Relaxed surfaces of Zr3Co2In3 (P-62m)

Miller indices refer to the conventional cell with roughly a = 7.3 Å, c = 3.3 Å. A slab's termination, or an adsorbate's site, needn't be the most stable one. Unless it was free, the lattice is the bulk crystal's, which may come from another functional.

A (10-10) slab (8 Co, 12 In and 12 Zr atoms), relaxed in r2SCAN:
32
Lattice="3.2892 0 0 0 14.638 0 0 0 27.6768" pbc="T T F"
In 1.645 5.611 7.422
Zr 0 3.131 7.915
In 1.645 0.709 8.863
In 1.645 8.225 8.927
Co 1.645 10.972 9.628
Co 1.645 3.671 9.679
Zr 0 5.854 10.19
Zr 0 13.078 10.202
Zr 0 9.454 11.133
Zr 0 2.08 11.177
Co 1.645 7.345 11.726
Co 1.645 14.612 11.697
In 1.645 4.52 12.347
In 1.645 11.84 12.371
In 1.645 1.928 13.839
Zr 0 6.751 13.838
In 1.645 9.254 13.838
Zr 0 14.071 13.839
In 1.645 4.52 15.33
In 1.645 11.84 15.306
Co 1.645 7.345 15.95
Co 1.645 14.612 15.98
Zr 0 2.08 16.501
Zr 0 9.453 16.544
Zr 0 5.855 17.487
Zr 0 13.078 17.474
Co 1.645 3.672 17.998
Co 1.645 10.972 18.048
In 1.645 8.226 18.75
In 1.645 0.708 18.815
Zr 0 3.13 19.763
In 1.645 5.611 20.255

A (10-10) slab (4 Co, 6 In and 6 Zr atoms, net moment 0.1 μB), relaxed in r2SCAN with the first 6 atoms held:
16
Lattice="3.2892 0 0 0 7.319 0 0 0 26.1898" pbc="T T F"
Zr 0 2.108 11.152
Co 1.645 0 11.726
In 1.645 4.518 12.351
In 1.645 1.942 13.838
Zr 0 6.762 13.838
In 1.645 4.518 15.326
In 1.645 5.692 7.352
Zr 0 3.267 7.869
In 1.645 0.872 8.848
Co 1.645 3.711 9.678
Zr 0 5.844 10.183
Co 1.645 7.296 15.968
Zr 0 2.12 16.537
Zr 0 5.77 17.523
Co 1.645 3.628 18.034
In 1.645 0.801 18.729

A (11-21) slab (10 Co, 15 In and 15 Zr atoms), relaxed in r2SCAN with the first 13 atoms held:
40
Lattice="8.0241 0 0 -1.9896 7.7736 0 0 0 26.0837" pbc="T T F"
Zr 6.101 3.478 11.058
Zr 1.857 6.773 11.058
Co 4.012 1.723 11.245
Co 0.674 4.314 11.245
In 4.577 5.896 12.393
Zr 2.763 3.559 12.84
In 2.24 0.461 13.117
In -0.109 2.285 13.117
Zr 5.195 0.736 13.505
Zr -0.575 5.215 13.505
Co 5.36 3.46 13.691
Co 2.022 6.051 13.691
In 5.926 7.633 14.839
In 1.902 2.449 7.553
Zr 0.097 0.125 8.09
In 5.645 4.791 8.152
In 3.244 6.656 8.153
Zr 4.724 1.743 8.698
Zr 0.518 5.008 8.698
Co -0.66 2.578 8.844
Co 0.673 7.773 8.845
In 3.247 4.182 9.892
Zr 1.412 1.819 10.437
In 6.568 0.538 10.676
In -1.107 6.496 10.676
Zr 4.105 5.288 15.295
In 3.553 2.192 15.58
In 1.242 3.986 15.58
Zr 6.539 2.512 15.932
Zr 0.812 6.959 15.932
Co 5.422 0.022 16.16
Co -1.323 5.258 16.161
In 1.272 1.637 17.818
Zr 5.432 6.999 17.751
In 4.83 3.872 18.123
In 2.552 5.64 18.123
Zr 4.284 0.828 18.224
Zr -0.261 4.351 18.224
Co 6.637 1.767 18.28
Co 0.063 6.864 18.279

A (11-20) slab (6 Co, 9 In and 9 Zr atoms), relaxed in r2SCAN with the first 8 atoms held:
24
Lattice="3.2892 0 0 0 12.6768 0 0 0 25.1199" pbc="T T F"
Co 1.645 4.226 11.159
Co 1.645 8.451 11.159
Zr 0 6.338 11.717
Zr 0 2.687 12.711
Zr 0 9.99 12.711
In 1.645 0 12.877
In 1.645 4.851 13.96
In 1.645 7.826 13.96
Co 1.645 2.065 7.615
Co 1.645 10.612 7.615
Zr 0 0 8.132
Zr 0 3.669 9.072
In 1.645 6.338 9.111
Zr 0 9.008 9.072
In 1.645 1.493 10.347
In 1.645 11.184 10.347
Co 1.645 2.111 14.834
Co 1.645 10.566 14.834
Zr 0 0 15.414
Zr 0 3.594 16.245
Zr 0 9.083 16.244
In 1.645 6.338 16.675
In 1.645 1.51 17.678
In 1.645 11.166 17.679

A (21-30) slab (10 Co, 15 In and 15 Zr atoms, net moment 1 μB), relaxed in r2SCAN with the first 14 atoms held:
40
Lattice="3.2892 0 0 0 19.3642 0 0 0 25.8151" pbc="T T F"
Zr 0 6.33 10.842
In 1.645 12.773 10.783
In 1.645 17.742 10.931
Zr 0 10.103 11.128
Co 1.645 15.215 12.291
Zr 0 2.931 12.508
In 1.645 8.214 12.764
Co 1.645 11.065 13.09
In 1.645 0.325 13.179
Zr 0 13.245 13.238
In 1.645 5.293 13.326
Zr 0 17.019 13.524
Co 1.645 2.766 14.687
Zr 0 9.847 14.904
Co 1.645 1.329 7.573
In 1.645 13.867 7.865
Zr 0 8.344 8.133
In 1.645 5.738 8.254
In 1.645 10.921 8.331
Co 1.645 16.591 8.337
Zr 0 18.793 8.5
Zr 0 3.139 8.734
Co 1.645 8.262 9.941
Zr 0 15.411 10.138
In 1.645 1.286 10.41
Co 1.645 4.13 10.651
In 1.645 15.113 15.178
In 1.645 7.238 15.534
Co 1.645 17.989 15.503
Zr 0 0.825 15.689
In 1.645 12.23 15.703
Zr 0 4.575 15.941
Co 1.645 9.642 17.107
Zr 0 16.791 17.176
In 1.645 2.704 17.611
Co 1.645 5.569 17.858
Zr 0 7.71 17.966
Zr 0 11.293 18.08
In 1.645 14.134 18.147
In 1.645 19.091 18.203
